Relaxed structures from a DFT study of an O vacancy near the interface of amorphous Al2O3 on amorphous InGaZnO4

They can include metastable forms and reference structures, such as a clean host or a free molecule. Learned potentials proposed many of the starting structures, and made any amorphous part.

A reaction's end (Al52Ga20H2In20O157Zn20), relaxed in r2SCAN:
271
Lattice="11 0 0 0 11 0 0 0 25.6374" pbc="T T T"
O 7.584 9.493 0.211
O 0.294 9.927 0.218
Ga 8.295 3.775 0.309
In 2.569 3.964 0.488
O 5.683 7.18 0.602
Zn 6.997 0.275 0.723
Zn 3.568 0.556 0.701
In 9.424 9.107 1.047
Ga 5.69 5.304 1.068
O 8.952 5.36 1.071
In 3.572 7.525 1.091
O 1.394 7.733 1.13
O 5.854 3.25 1.159
In 10.945 6.159 1.183
O 3.836 5.395 1.311
O 3.091 2.227 1.638
O 9.099 2.688 1.587
Zn 0.001 2.912 1.649
O 3.341 9.823 1.593
O 0.41 0.983 1.729
Zn 1.463 9.658 1.842
O 0.942 4.499 2.171
O 5.81 0.316 2.347
O 8.766 10.652 2.405
O 9.641 7.568 2.529
Ga 5.774 2.151 2.569
O 6.386 5.575 2.843
Zn 8.435 5.848 2.941
Ga 10.342 0.331 3.063
O 4.284 7.712 3.092
Ga 2.822 2.062 3.436
Zn 8.846 2.914 3.489
O 0.373 9.756 3.481
In 4.261 9.904 3.494
O 1.035 6.749 3.707
O 7.15 2.139 3.798
O 4.572 2.729 3.882
Zn 4.959 4.743 3.957
Ga 1.324 4.905 3.975
Ga 10.713 8.009 3.984
In 7.348 10.959 4.104
O 2.902 0.399 4.157
O 9.376 4.587 4.225
O 1.598 3.039 4.341
Zn 2.851 7.16 4.288
In 6.027 7.345 4.289
O 10.085 1.502 4.454
O 6.012 9.41 4.468
O 3.189 5.231 4.595
O 7.936 6.92 4.967
Zn 1.582 10.23 5.01
O 2.951 8.881 5.132
O 8.733 10.087 5.442
Ga 5.686 2.482 5.486
O 6.146 4.284 5.514
Zn 0.104 2.999 5.64
O 10.656 8.188 5.791
O 6.518 0.927 5.893
O 0.833 4.95 5.904
In 8.28 5.008 5.93
O 5.072 6.865 6.146
In 9.754 0.577 6.431
In 2.769 4.142 6.442
O 4.106 2.418 6.6
In 8.627 8.27 6.566
Zn 0.26 6.57 6.741
O 0.839 10.812 6.723
In 3.881 8.337 6.936
O 9.699 2.677 7.008
Zn 2.684 0.967 7.063
O 1.474 2.582 7.167
O 4.149 10.444 7.347
Zn 5.671 5.434 7.352
O 9.372 6.34 7.368
O 1.749 7.695 7.601
In 6.32 10.847 7.614
O 7.391 4.457 7.765
O 7.023 8.867 7.846
Ga 0.814 9.31 7.832
O 8.389 0.468 8.079
O 4.024 4.565 8.15
In 8.022 2.578 8.463
Ga 4.353 2.67 8.54
O 6.016 1.83 8.632
O 10.123 9.118 8.608
In 0.179 3.081 8.746
Zn 8.491 5.562 8.981
O 3.207 1.196 9.111
O 4.177 8.35 9.062
Ga 3.824 10.268 9.242
O 5.977 6.103 9.342
O 1.916 9.791 9.345
O 9.366 3.855 9.62
Zn 2.284 7.649 9.559
In 6.295 8.155 9.684
O 10.774 1.271 9.761
In 9.233 10.894 9.923
O 1.663 3.893 9.968
Zn 1.488 0.526 10.077
Ga 4.573 5.196 10.108
Ga 10.088 7.998 10.111
O 5.531 10.405 10.08
O 8.461 7.094 10.236
O 4.488 3.32 10.382
O 0.563 6.993 10.396
Zn 6.014 1.359 10.581
O 7.971 1.516 10.59
O 3.233 6.391 10.747
Ga 2.809 2.932 11.145
O 9.87 9.429 11.34
In 1.208 5.35 11.514
In 9.222 2.819 11.558
O 2.08 1.348 11.706
O 3.397 9.282 11.903
O 5.239 5.513 12.036
Zn 8.255 6.356 11.995
Ga 4.18 7.495 11.952
O 5.915 8.223 12.002
O 10.842 3.816 12.178
H 6.128 5.135 12.155
Zn 5.109 10.287 12.229
O 5.217 1.214 12.312
O 7.997 4.543 12.406
O 2.66 4.14 12.508
O 10.063 1.218 12.913
Ga 0.925 1.255 13.115
Ga 9.888 9.019 13.131
O 8.42 7.776 13.299
Ga 2.278 9.155 13.348
Zn 3.931 5.039 13.519
O 3.37 7.146 13.538
O 0.603 8.264 13.482
Ga 5.77 2.168 13.725
O 0.683 5.61 13.67
H 5.246 3.669 13.837
Ga 6.706 8.357 13.759
Al 0.141 3.988 13.902
O 7.607 2.384 14.016
O 6.279 10.119 14.019
O 1.516 10.755 13.982
Al 8.051 4.096 14.101
O 1.078 2.59 14.348
O 9.548 9.956 14.648
Al 0.681 6.96 14.705
O 9.626 3.894 14.85
In 9.245 1.079 14.858
O 7.439 5.497 15.015
O 3.116 9.171 15.075
O 5.766 7.56 15.248
O 5.28 1.431 15.396
O 4.157 5.639 15.423
Al 3.678 7.471 15.353
O 10.223 7.191 15.65
Al 6.166 10.9 15.604
Al 1.988 10.402 15.718
O 2.015 6.739 15.792
O 3.088 3.391 15.894
Al 5.847 5.706 15.897
Al 1.424 2.501 16.126
Al 8.638 6.467 16.086
Al 9.866 8.947 16.09
O 7.793 0.266 16.218
Al 2.475 5.028 16.205
O 2.277 0.983 16.342
O 10.566 1.87 16.433
O 0.738 4.25 16.385
O 8.207 8.23 16.351
O 0.509 9.61 16.41
Al 4.587 2.708 16.478
Al 9.922 3.576 16.707
O 5.805 4.04 16.706
O 5.532 9.737 16.767
Al 6.542 8.233 16.938
O 8.12 2.727 17.219
O 8.925 5.085 17.173
O 4.003 7.646 17.315
O 6.701 6.384 17.36
Al 7.324 4.215 17.622
O 2.751 10.119 17.684
Al 7.896 1.087 17.789
Al 4.231 9.297 17.876
O 4.299 1.914 17.995
O 2.622 5.202 17.954
O 1.548 2.525 18.129
Al 1.007 9.542 18.128
Al 2.636 1.017 18.2
Al 2.791 6.875 18.397
O 10.296 3.46 18.547
Al 1.157 4.293 18.582
O 1.401 7.907 18.591
O 10.204 9.052 18.576
O 6.485 0.488 18.666
O 9.343 0.755 18.744
Al 10.897 1.761 18.719
O 6.772 8.49 18.709
O 0.102 5.715 18.849
O 0.891 0.173 18.857
Al 7.218 6.767 19.146
Al 9.463 5.004 19.248
O 7.478 4.682 19.318
O 8.947 6.793 19.331
Al 10.707 7.391 19.281
Al 5.12 1.455 19.526
O 4.578 9.307 19.649
Al 9.494 10.26 19.679
Al 6.397 9.936 19.827
O 3.347 0.809 19.929
O 3.486 6.746 20.012
O 1.845 4.253 20.345
O 5.965 6.351 20.327
O 0.444 1.883 20.496
O 6.005 2.761 20.464
O 8.01 10.159 20.533
Al 0.992 0.17 20.752
Al 6.159 4.585 20.786
Al 4.883 7.725 20.797
O 2.044 9.707 20.832
O 5.591 0.307 20.913
O 9.784 4.686 20.968
O 0.116 7.428 21.006
Al 3.751 10.37 21.009
Al 2.952 5.447 21.07
O 10.455 10.351 21.106
Al 1.301 3.003 21.483
O 6.25 8.734 21.462
O 4.383 4.531 21.61
Al 6.617 1.629 21.84
Al 0.081 5.756 21.846
Al 1.659 8.153 21.784
O 3.649 8.343 22.008
O 1.864 6.289 22.179
Al 7.608 9.605 22.168
O 8.273 2.331 22.257
O 7.19 4.848 22.29
Al 8.865 4.186 22.407
O 2.696 2.447 22.489
O 1.031 0.427 22.556
O 0.477 3.996 22.655
O 3.88 10.936 22.788
Al 4.151 3.349 22.913
Al 10.619 10.23 22.9
O 7.004 0.093 23.028
O 9.078 9.072 23.012
O 5.615 2.378 23.129
O 9.794 5.932 23.104
Al 2.487 0.861 23.328
O 0.77 8.832 23.276
O 5.032 6.467 23.473
Al 4.158 7.936 23.637
Al 6.572 5.772 23.688
Al 9.287 7.454 23.781
Al 5.364 10.848 23.774
Al 8.72 1.73 23.885
O 10.014 0.541 24.187
O 9.322 3.548 24.195
O 7.578 7.171 24.182
Al 0.102 3.962 24.344
O 5.378 9.134 24.25
O 4.063 3.489 24.672
O 2.841 8.047 24.762
O 2.166 0.564 24.986
Al 5.721 2.656 25.023
Al 1.055 8.392 25.019
O 6.684 4.614 25.064
O 5.211 0.829 25.25
O 7.513 1.967 25.182
O 0.993 5.183 25.214
O 10.274 7.671 25.237
Al 6.575 8.236 25.204
O 0.595 2.599 25.341
Al 0.458 0.764 25.509

A reaction's end (Al52Ga20H2In20O157Zn20), relaxed in r2SCAN under constraints:
271
Lattice="11 0 0 0 11 0 0 0 25.6374" pbc="T T T"
O 7.597 9.503 0.198
O 0.309 9.935 0.211
Ga 8.307 3.789 0.31
In 2.579 3.968 0.487
O 5.696 7.186 0.602
Zn 7.04 0.289 0.743
Zn 3.595 0.557 0.709
In 9.433 9.117 1.037
Ga 5.697 5.309 1.067
O 8.962 5.369 1.081
In 3.584 7.532 1.087
O 1.405 7.742 1.132
O 5.863 3.26 1.153
In 10.953 6.171 1.196
O 3.843 5.402 1.304
O 3.098 2.229 1.638
O 9.105 2.696 1.585
Zn 0.004 2.916 1.645
O 3.339 9.829 1.598
O 0.414 0.989 1.727
Zn 1.461 9.666 1.848
O 0.944 4.498 2.163
O 5.799 0.32 2.336
O 8.748 10.681 2.37
O 9.621 7.588 2.525
Ga 5.757 2.155 2.555
O 6.381 5.582 2.843
Zn 8.427 5.863 2.948
Ga 10.325 0.345 3.049
O 4.276 7.715 3.089
Ga 2.811 2.065 3.433
Zn 8.827 2.93 3.482
O 0.347 9.764 3.471
In 4.235 9.906 3.507
O 0.994 6.748 3.682
O 7.137 2.143 3.779
O 4.561 2.737 3.866
Zn 4.947 4.751 3.949
Ga 1.299 4.906 3.966
Ga 10.687 8.021 3.986
In 7.331 10.963 4.085
O 2.873 0.403 4.164
O 9.359 4.592 4.236
Zn 2.82 7.155 4.247
O 1.582 3.04 4.336
In 6.009 7.351 4.297
O 10.064 1.512 4.439
O 5.994 9.418 4.46
O 3.164 5.233 4.559
O 7.923 6.926 4.959
Zn 1.544 10.234 5.016
O 2.899 8.869 5.105
O 8.732 10.08 5.397
Ga 5.675 2.484 5.469
O 6.136 4.286 5.505
Zn 0.067 3.007 5.621
O 10.64 8.181 5.795
O 6.526 0.937 5.875
O 0.809 4.954 5.888
In 8.252 5.019 5.938
O 5.034 6.861 6.133
In 9.71 0.581 6.412
In 2.745 4.133 6.398
O 4.084 2.4 6.547
In 8.611 8.277 6.558
O 0.764 10.795 6.714
Zn 0.234 6.558 6.757
In 3.81 8.312 6.915
Zn 2.66 0.987 7.004
O 9.676 2.669 6.994
O 1.44 2.571 7.135
O 4.079 10.461 7.254
Zn 5.617 5.423 7.356
O 9.344 6.346 7.377
O 1.705 7.693 7.618
In 6.274 10.874 7.598
O 7.37 4.472 7.775
O 6.966 8.885 7.76
Ga 0.729 9.29 7.826
O 8.364 0.462 8.08
O 3.968 4.553 8.073
In 8.024 2.587 8.444
Ga 4.339 2.73 8.491
O 6.005 1.886 8.566
O 10.053 9.062 8.635
In 0.191 3.066 8.743
Zn 8.469 5.567 9.004
O 4.133 8.389 9.03
O 3.189 1.261 9.092
Ga 3.742 10.308 9.118
O 5.924 6.126 9.298
O 1.86 9.835 9.285
O 9.381 3.852 9.589
Zn 2.249 7.679 9.6
In 6.274 8.179 9.598
O 10.735 1.276 9.795
O 5.461 10.502 9.925
In 9.203 10.869 9.925
O 1.688 3.859 9.968
Zn 1.46 0.54 10.08
Ga 9.981 7.91 10.154
Ga 4.686 5.246 10.308
O 8.325 7.043 10.302
O 4.567 3.359 10.377
O 0.519 6.968 10.402
Zn 6 1.449 10.515
O 7.951 1.514 10.606
O 3.217 6.386 10.753
Ga 2.863 2.912 11.105
O 9.801 9.385 11.336
In 9.258 2.834 11.522
In 1.272 5.338 11.511
O 2.123 1.334 11.698
O 3.193 9.22 11.777
Zn 4.792 10.329 11.871
Zn 7.504 6.257 11.995
Ga 4.201 7.493 11.978
O 5.422 5.865 12.077
O 5.771 8.58 12.106
O 10.918 3.787 12.155
O 5.142 1.179 12.251
O 8.002 4.412 12.411
O 2.837 4.133 12.472
O 10.079 1.241 12.92
Ga 0.942 1.247 13.095
Ga 9.773 8.886 13.102
H 5.844 3.697 13.262
O 8.219 7.774 13.266
Ga 2.225 9.098 13.333
Zn 4.116 5.075 13.419
H 5.257 3.283 13.533
O 3.291 7.237 13.538
O 0.539 8.219 13.458
Ga 6.051 1.459 13.745
O 0.806 5.539 13.691
Ga 6.647 8.626 13.786
Al 0.147 3.957 13.884
O 1.492 10.733 13.968
O 7.638 2.287 14.098
Al 8.05 4.029 14.095
O 6.434 10.45 14.215
O 1.104 2.575 14.342
O 9.52 9.907 14.598
Al 0.708 6.924 14.67
O 9.635 3.884 14.843
In 9.331 1.021 14.884
O 7.428 5.457 14.998
O 3.115 9.2 15.075
O 4.202 5.651 15.317
Al 3.679 7.503 15.337
O 5.773 7.657 15.251
O 5.358 1.47 15.49
O 10.229 7.174 15.581
Al 1.979 10.412 15.699
O 2.031 6.748 15.795
O 3.118 3.401 15.865
Al 5.861 5.751 15.879
Al 6.268 10.981 15.913
Al 8.654 6.456 16.02
Al 9.875 8.93 16.037
Al 1.444 2.502 16.12
Al 2.481 5.033 16.159
O 2.295 0.984 16.339
O 7.946 0.253 16.371
O 10.59 1.876 16.441
O 0.758 4.248 16.385
O 8.237 8.21 16.365
O 0.489 9.63 16.412
Al 4.605 2.756 16.505
Al 9.938 3.586 16.705
O 5.808 4.085 16.702
O 5.547 9.727 16.856
Al 6.573 8.227 16.963
O 8.137 2.773 17.239
O 8.95 5.114 17.153
O 4.008 7.633 17.304
O 6.704 6.389 17.358
Al 7.338 4.274 17.607
O 2.753 10.123 17.694
Al 7.979 1.16 17.884
O 2.654 5.197 17.916
Al 4.21 9.271 17.9
O 4.31 1.937 18.005
O 1.578 2.534 18.13
Al 1.005 9.558 18.133
Al 2.653 1.016 18.203
Al 2.792 6.865 18.382
O 10.328 3.479 18.546
O 6.509 0.524 18.644
Al 1.188 4.306 18.565
O 1.419 7.919 18.579
O 10.233 9.075 18.628
O 6.814 8.485 18.731
O 9.392 0.819 18.848
Al 10.945 1.79 18.76
O 0.138 5.731 18.848
O 0.916 0.19 18.872
Al 7.252 6.765 19.164
O 7.502 4.71 19.313
Al 9.499 5.017 19.253
O 8.981 6.798 19.347
Al 10.732 7.407 19.293
Al 5.138 1.471 19.53
O 4.599 9.305 19.656
Al 9.524 10.281 19.715
Al 6.419 9.935 19.831
O 3.376 0.811 19.929
O 3.503 6.752 19.996
O 1.876 4.267 20.335
O 5.984 6.358 20.334
O 0.49 1.899 20.52
O 6.034 2.771 20.463
O 8.026 10.177 20.541
Al 1.019 0.18 20.775
Al 6.178 4.594 20.789
Al 4.902 7.729 20.798
O 2.067 9.715 20.841
O 5.62 0.315 20.9
O 9.815 4.688 20.971
O 0.144 7.435 21.015
Al 3.775 10.377 21.014
Al 2.977 5.461 21.067
O 10.479 10.371 21.138
Al 1.342 3.028 21.491
O 6.27 8.743 21.465
O 4.406 4.54 21.606
Al 6.64 1.636 21.845
Al 1.682 8.161 21.793
Al 0.108 5.766 21.854
O 3.669 8.342 22.01
O 1.893 6.297 22.182
Al 7.627 9.614 22.175
O 8.296 2.339 22.259
O 7.213 4.857 22.289
Al 8.887 4.196 22.408
O 2.728 2.455 22.491
O 1.063 0.429 22.577
O 0.514 4.016 22.662
O 3.909 10.946 22.788
Al 4.176 3.366 22.916
Al 10.644 10.24 22.922
O 7.018 0.101 23.029
O 9.096 9.081 23.02
O 5.64 2.396 23.127
O 9.812 5.941 23.103
Al 2.519 0.873 23.338
O 0.788 8.834 23.283
O 5.049 6.466 23.472
Al 4.175 7.934 23.64
Al 6.592 5.778 23.688
Al 9.304 7.46 23.783
Al 5.386 10.848 23.785
Al 8.743 1.744 23.889
O 10.034 0.554 24.194
O 9.344 3.559 24.194
O 7.594 7.177 24.181
Al 0.122 3.977 24.348
O 5.391 9.134 24.251
O 4.081 3.499 24.673
O 2.856 8.048 24.762
O 2.192 0.574 24.995
Al 5.738 2.661 25.021
Al 1.071 8.393 25.024
O 6.704 4.623 25.064
O 5.229 0.838 25.249
O 7.531 1.976 25.181
O 1.004 5.2 25.22
O 10.287 7.676 25.24
Al 6.589 8.24 25.205
O 0.619 2.611 25.339
Al 0.482 0.774 25.509

A reaction's end (Al52Ga20H2In20O157Zn20), relaxed in r2SCAN:
271
Lattice="11 0 0 0 11 0 0 0 25.6374" pbc="T T T"
O 7.578 9.476 0.221
O 0.291 9.913 0.228
Ga 8.303 3.751 0.305
In 2.572 3.946 0.482
Zn 6.954 0.252 0.677
Zn 3.562 0.54 0.682
O 5.71 7.18 0.655
In 9.418 9.087 1.044
Ga 5.692 5.294 1.074
O 8.963 5.328 1.094
In 3.581 7.508 1.076
O 1.393 7.714 1.134
O 5.845 3.227 1.171
In 10.946 6.141 1.174
O 3.837 5.382 1.306
O 3.087 2.206 1.638
O 9.089 2.663 1.6
Zn 10.992 2.891 1.631
O 3.348 9.807 1.587
O 0.412 0.968 1.73
Zn 1.47 9.641 1.836
O 0.927 4.47 2.18
O 5.819 0.281 2.343
O 8.793 10.603 2.444
O 9.64 7.543 2.534
Ga 5.796 2.114 2.569
O 6.389 5.55 2.864
Zn 8.441 5.815 2.954
Ga 10.366 0.301 3.072
O 4.291 7.694 3.087
Ga 2.839 2.022 3.431
Zn 8.849 2.881 3.498
O 0.396 9.728 3.489
In 4.267 9.875 3.485
O 1.044 6.717 3.708
O 7.164 2.079 3.81
O 4.593 2.673 3.889
Zn 4.988 4.685 3.974
Ga 1.336 4.874 3.968
Ga 10.727 7.984 3.972
O 2.893 0.353 4.141
In 7.37 10.914 4.113
O 9.349 4.55 4.257
Zn 2.867 7.118 4.271
In 6.021 7.315 4.293
O 1.633 3.007 4.36
O 10.106 1.469 4.468
O 6.02 9.382 4.457
O 3.204 5.188 4.554
O 7.92 6.89 4.991
Zn 1.592 10.191 5.036
O 2.948 8.835 5.124
Ga 5.706 2.413 5.505
O 6.171 4.218 5.525
O 8.763 10.052 5.45
Zn 0.109 2.963 5.645
O 10.645 8.127 5.773
O 6.588 0.886 5.934
O 0.848 4.907 5.895
In 8.259 4.983 5.957
O 5.052 6.828 6.131
In 9.752 0.549 6.45
In 2.79 4.031 6.365
O 4.136 2.308 6.587
In 8.649 8.234 6.578
Zn 0.286 6.535 6.733
O 0.802 10.745 6.726
In 3.86 8.296 6.934
O 9.702 2.633 7.002
Zn 2.727 0.921 7.099
O 1.482 2.506 7.151
O 4.127 10.402 7.303
Zn 5.628 5.407 7.397
O 9.398 6.304 7.373
O 1.728 7.687 7.613
In 6.336 10.816 7.662
O 7.41 4.452 7.799
O 7.03 8.803 7.796
Ga 0.795 9.293 7.895
O 3.987 4.498 8
O 8.424 0.415 8.108
In 8.072 2.553 8.486
Ga 4.391 2.707 8.557
O 10.098 9.059 8.638
O 6.063 1.872 8.662
In 0.256 3.05 8.772
Zn 8.548 5.532 9.009
O 4.166 8.344 9.036
O 3.298 1.159 9.123
Ga 3.864 10.238 9.222
O 5.869 6.126 9.298
O 1.928 9.773 9.35
O 10.924 1.155 9.604
O 9.447 3.817 9.595
Zn 2.269 7.649 9.593
In 6.27 8.154 9.659
O 5.702 10.376 9.791
In 9.348 10.898 9.936
O 1.685 3.936 9.964
Zn 1.623 0.508 10.147
H 6.736 3.901 10.177
O 8.314 7.056 10.232
Ga 9.974 7.908 10.154
O 4.459 3.411 10.36
Ga 4.67 5.267 10.39
O 0.501 6.97 10.382
Zn 6.134 1.242 10.579
O 8.1 1.491 10.568
O 3.216 6.445 10.782
H 7.013 3.993 10.864
Ga 2.812 3.013 11.178
O 9.746 9.383 11.315
In 9.259 2.872 11.608
In 1.285 5.408 11.576
O 2.127 1.412 11.729
O 3.42 9.383 11.846
Zn 7.498 6.299 11.974
Ga 4.249 7.457 12.045
O 5.912 8.411 11.963
O 5.437 5.833 12.09
O 0.003 3.737 12.152
O 5.328 1.212 12.271
O 8.206 4.561 12.413
Zn 5.005 10.358 12.447
O 2.86 4.274 12.489
O 10.081 1.223 12.866
Ga 0.933 1.29 13.116
Ga 9.8 8.928 13.11
O 8.319 7.72 13.235
Ga 2.3 9.142 13.323
Zn 4.509 4.497 13.441
O 0.551 8.282 13.427
O 3.217 7.388 13.523
Ga 5.705 2.395 13.666
O 0.687 5.615 13.663
Ga 6.708 8.427 13.771
Al 0.132 4 13.893
O 1.505 10.76 13.937
O 7.617 2.392 13.982
Al 8.04 4.112 14.084
O 6.26 10.163 14.058
O 1.095 2.621 14.346
O 9.486 9.953 14.58
Al 0.679 6.991 14.666
In 9.209 1.096 14.813
O 9.624 3.921 14.842
O 7.428 5.516 15.006
O 3.121 9.251 15.119
O 5.75 7.607 15.225
O 4.144 5.682 15.304
Al 3.649 7.512 15.316
O 5.285 1.493 15.359
O 10.204 7.225 15.592
Al 6.153 10.979 15.617
Al 1.946 10.441 15.677
O 1.994 6.782 15.784
O 3.076 3.408 15.895
Al 5.812 5.739 15.853
Al 8.63 6.487 16.046
Al 9.836 8.977 16.034
Al 1.414 2.531 16.125
Al 2.511 5.066 16.127
O 7.798 0.292 16.223
O 2.249 1.002 16.331
O 8.193 8.249 16.335
O 10.54 1.889 16.397
Al 4.587 2.738 16.446
O 0.732 4.272 16.404
O 0.465 9.657 16.388
Al 9.898 3.59 16.69
O 5.768 4.092 16.708
O 5.532 9.788 16.776
Al 6.523 8.264 16.921
O 8.096 2.777 17.208
O 8.921 5.125 17.164
O 6.677 6.411 17.341
O 3.997 7.679 17.292
Al 7.299 4.277 17.594
O 2.724 10.159 17.716
Al 7.9 1.135 17.778
Al 4.206 9.333 17.843
O 2.627 5.234 17.898
O 4.295 1.931 17.968
O 1.532 2.537 18.126
Al 0.979 9.574 18.106
Al 2.63 1.041 18.181
Al 2.771 6.903 18.349
O 10.282 3.481 18.532
Al 1.152 4.329 18.503
O 1.385 7.94 18.572
O 10.191 9.079 18.585
O 6.492 0.532 18.666
Al 10.891 1.792 18.734
O 6.763 8.514 18.701
O 9.332 0.799 18.756
O 0.1 5.742 18.842
O 0.861 0.19 18.872
Al 7.208 6.789 19.127
Al 9.458 5.029 19.223
O 7.459 4.719 19.304
O 8.939 6.816 19.332
Al 10.698 7.42 19.271
Al 5.118 1.498 19.5
O 4.569 9.346 19.634
Al 9.489 10.292 19.671
Al 6.393 9.97 19.798
O 3.338 0.865 19.921
O 3.472 6.771 19.97
O 1.847 4.27 20.307
O 5.96 6.386 20.329
O 0.433 1.897 20.51
O 5.994 2.794 20.463
O 8 10.177 20.525
Al 0.978 0.181 20.755
Al 6.157 4.619 20.77
Al 4.862 7.762 20.752
O 5.579 0.342 20.901
O 2.061 9.736 20.856
O 9.774 4.703 20.952
Al 2.946 5.469 21.029
O 0.114 7.45 21
Al 3.757 10.437 20.973
O 10.441 10.361 21.111
Al 1.313 3.03 21.453
O 6.221 8.765 21.466
O 4.377 4.568 21.613
Al 6.604 1.654 21.825
Al 0.075 5.768 21.819
Al 1.668 8.156 21.773
O 3.637 8.282 22.013
Al 7.6 9.613 22.149
O 1.853 6.283 22.16
O 8.269 2.337 22.252
O 7.188 4.855 22.291
Al 8.868 4.19 22.39
O 2.695 2.458 22.485
O 1.016 0.429 22.569
O 0.468 3.994 22.639
O 3.875 10.936 22.776
Al 4.146 3.372 22.903
Al 10.613 10.224 22.893
O 7 0.101 23.026
O 9.063 9.07 23.011
O 5.615 2.401 23.128
O 9.8 5.93 23.101
Al 2.481 0.865 23.315
O 0.761 8.825 23.279
O 5.03 6.439 23.59
Al 4.154 7.912 23.636
Al 6.581 5.755 23.702
Al 9.287 7.451 23.77
Al 5.358 10.828 23.753
Al 8.706 1.715 23.872
O 10 0.529 24.198
O 9.319 3.54 24.2
O 7.586 7.154 24.197
Al 0.102 3.95 24.327
O 5.37 9.121 24.258
O 4.058 3.479 24.674
O 2.837 8.043 24.768
O 2.162 0.554 24.979
Al 5.716 2.652 25.016
Al 1.052 8.382 25.015
O 6.693 4.599 25.088
O 5.206 0.815 25.235
O 7.508 1.957 25.182
O 0.994 5.162 25.219
O 10.268 7.658 25.241
Al 6.567 8.215 25.203
O 0.591 2.588 25.338
Al 0.451 0.75 25.497
